Relaxed crystal structures

AgAl3As2Te2 (Pm), relaxed in r2SCAN+rVV10:
{"group": "Pm", "cell": {"a": 8.439, "b": 4.127, "c": 6.011, "beta": 90.88}, "sites": [["Ag", "1a", 0.135, 0, 0.975], ["Al", "1a", 0.5829, 0, 0.0027], ["Al", "1b", 0.8324, 0.5, 0.4742], ["Al", "1b", 0.3718, 0.5, 0.5154], ["As", "1a", 0.3726, 0, 0.7309], ["As", "1b", 0.5927, 0.5, 0.2355], ["Te", "1b", 0.1038, 0.5, 0.2764], ["Te", "1a", 0.845, 0, 0.7527]]}
